Trigonal ZrNb3O6 from first principles

The starting structure is a guess, made by putting other elements into another crystal's structure, and relaxing or resizing it with learned potentials.

How was it computed?
HSE06: hybrid DFT (VASP), gave the structure
G0W0@PBEsol: many-body GW (VASP), at the HSE06 geometry
r2SCAN: meta-GGA DFT (VASP), relaxed for itself

Computing times, on virtual CPUs of a shared Intel Xeon server
Method | k-points | One run
HSE06 (VASP) | 2×2×2 | not given
r2SCAN (VASP) | 5×5×5 | not given
G0W0@PBEsol (VASP) | 2×2×2 | not given
evGW0@r2SCAN (VASP) | 2×2×2 | not given
PBEsol+DMFT (w2dynamics) | 6×6×6 | 15 min on 8 CPUs
One run is the wall time to compute the 20-atom cell from scratch, at fixed geometry with those k-points, plus any analysis of its bands, orbitals and charges, which differs between methods. Semilocal runs correct the energies, forces and stresses of HSE06 (VASP) for a coarse k-mesh, and a single run's time leaves them out. DMFT's k-points and times are for primitive cells, which can have fewer atoms, and one run covers its bands and all the iterations of its loop.

The G0W0@PBEsol gap is rough, as its basis and k-mesh aren't fully converged. The HSE06 k-mesh is coarse, which can put its gap about 0.1 eV off.

Where are the atoms?
data_ZrNb3O6
_symmetry_space_group_name_H-M 'R-3'
_symmetry_Int_Tables_number 148
_cell_length_a 8.149
_cell_length_b 8.149
_cell_length_c 14.5
_cell_angle_alpha 90
_cell_angle_beta 90
_cell_angle_gamma 120
loop_
_atom_site_label
_atom_site_fract_x
_atom_site_fract_y
_atom_site_fract_z
O1 0.4634 0.1509 0.0053
O2 0.0919 0.2542 0.1635
Zr1 0 0 0.2234
Nb1 0.0212 0.2086 0.4226

What does the calculation predict?
Property | Method and value
Band gap (eV) | HSE06 gives 1.98, G0W0@PBEsol gives 1.81, r2SCAN gives 1.22
Formation energy (eV/atom) | HSE06 gives −2.836, r2SCAN gives −2.928
Volume per atom (Å³) | HSE06 gives 13.90, r2SCAN gives 14.06
Harmonic-mean hole mass (m_e) | r2SCAN gives 2.69

In HSE06 the gap is indirect; the valence edge is mainly Nb d; the conduction edge is mainly Nb d. The self-consistent evGW0@r2SCAN in the program VASP gives a band gap of 2.12 eV. Dynamical mean-field theory (PBEsol+DMFT in w2dynamics; U = 3.1 eV and J = 0.48 eV on Nb d; a static U of 8 eV on O p) describes the paramagnet at 600 K. Such results depend on U and J, and a gap is typically 0.6 eV off. The paramagnet is an insulator, whose states are 88% Nb d just below the gap and 65% just above. It has a gap of about 0.8 eV and no large unscreened d moment.

What is known of its stability?
At 0 K, the machine-learned potential MACE-MPA-0 finds no imaginary vibration at the zone centre.